Relaxed surfaces of KBaUMnO6 (P4/nmm)

Miller indices refer to the conventional cell with roughly a = 5.7 Å, c = 8.6 Å. A slab's termination, or an adsorbate's site, needn't be the most stable one. Unless it was free, the lattice is the bulk crystal's, which may come from another functional.

A (001) slab with H added as an adsorbate (4 Ba, 1 H, 4 K, 4 Mn, 24 O and 4 U atoms, net moment 0.7 μB), relaxed in r2SCAN with the first 16 atoms held:
41
Lattice="8.1 0 0 0 8.1 0 0 0 24.4964" pbc="T T F"
O 8.093 2.021 6.845
O 4.042 6.07 6.844
K 2.021 0 6.857
K 6.072 4.049 6.858
U 8.096 2.026 8.73
U 4.045 6.075 8.729
O 4.015 0.128 8.916
O 2.149 2 8.917
O 5.942 2.052 8.924
O 4.076 3.923 8.924
O 8.064 4.179 8.914
O 6.199 6.05 8.916
O 1.894 6.103 8.922
O 0.027 7.974 8.925
Mn 4.045 2.025 8.987
Mn 8.095 6.076 8.986
O 8.082 2.095 10.772
O 4.051 6.071 10.77
Ba 2.04 4.066 10.933
Ba 6.055 4.069 10.975
Ba 2.024 8.077 10.991
Ba 6.073 8.078 10.972
O 4.045 2.003 11.218
O 0.001 5.931 11.246
O 0.065 0.145 12.872
Mn 8.084 1.944 13.017
O 1.847 2.188 13.044
Mn 4.053 6.051 13.017
O 6.192 1.888 13.105
O 4.124 4.144 13.065
O 2.169 5.907 13.116
O 5.94 6.141 13.121
O 3.987 7.958 13.076
U 4.017 2.006 13.255
U 0.016 6.148 13.328
O 7.859 3.78 13.62
H 6.944 3.745 13.946
O 4.008 2.028 15.144
K 2.063 4.09 15.216
O 8.086 6.32 15.226
K 5.954 8.039 15.215

A (001) slab with H added as an adsorbate (4 Ba, 1 H, 4 K, 4 Mn, 24 O and 4 U atoms, net moment 1 μB), relaxed in r2SCAN with the first 16 atoms held:
41
Lattice="8.1 0 0 0 8.1 0 0 0 24.4964" pbc="T T F"
O 8.093 2.021 6.845
O 4.042 6.07 6.844
K 2.021 0 6.857
K 6.072 4.049 6.858
U 8.096 2.026 8.73
U 4.045 6.075 8.729
O 4.015 0.128 8.916
O 2.149 2 8.917
O 5.942 2.052 8.924
O 4.076 3.923 8.924
O 8.064 4.179 8.914
O 6.199 6.05 8.916
O 1.894 6.103 8.922
O 0.027 7.974 8.925
Mn 4.045 2.025 8.987
Mn 8.095 6.076 8.986
O 8.098 2.025 10.777
O 4.044 6.079 10.776
Ba 2.008 4.062 10.959
Ba 6.08 4.061 11.011
Ba 2.008 8.088 11.016
Ba 6.082 8.088 10.959
O 0.001 6.081 11.147
O 4.043 2.023 11.224
Mn 8.096 2.023 13.003
Mn 4.043 6.076 13.004
O 8.068 0.117 13.13
O 6.2 1.998 13.065
O 1.891 2.057 13.071
O 0.015 3.934 13.102
O 4.016 4.18 13.067
O 2.136 6.05 13.129
O 5.955 6.094 13.103
O 4.078 7.972 13.072
U 4.046 2.026 13.246
U 8.09 6.07 13.25
K 6.064 0.049 15.116
O 4.058 2.038 15.137
K 2.068 4.043 15.118
O 7.973 5.953 15.514
H 7.319 5.3 15.784

A (001) slab (4 Ba, 4 K, 4 Mn, 24 O and 4 U atoms), relaxed in r2SCAN with the first 16 atoms held:
40
Lattice="8.1 0 0 0 8.1 0 0 0 24.4964" pbc="T T F"
O 8.093 2.021 6.845
O 4.042 6.07 6.844
K 2.021 0 6.857
K 6.072 4.049 6.858
U 8.096 2.026 8.73
U 4.045 6.075 8.729
O 4.015 0.128 8.916
O 2.149 2 8.917
O 5.942 2.052 8.924
O 4.076 3.923 8.924
O 8.064 4.179 8.914
O 6.199 6.05 8.916
O 1.894 6.103 8.922
O 0.027 7.974 8.925
Mn 4.045 2.025 8.987
Mn 8.095 6.076 8.986
O 8.097 2.029 10.765
O 4.047 6.077 10.764
Ba 2.02 0 11.018
Ba 6.07 0.001 10.97
Ba 2.021 4.051 10.97
Ba 6.069 4.05 11.018
O 4.044 2.024 11.225
O 8.094 6.074 11.225
Mn 8.095 2.026 12.998
Mn 4.045 6.075 12.998
O 8.067 0.128 13.066
O 6.198 1.998 13.067
O 1.892 2.053 13.069
O 0.023 3.923 13.069
O 4.017 4.178 13.066
O 2.148 6.048 13.066
O 5.943 6.103 13.068
O 4.073 7.973 13.069
U 4.045 2.025 13.26
U 8.095 6.075 13.259
K 6.071 0.002 15.12
O 4.046 2.027 15.144
K 2.021 4.052 15.12
O 8.096 6.077 15.143
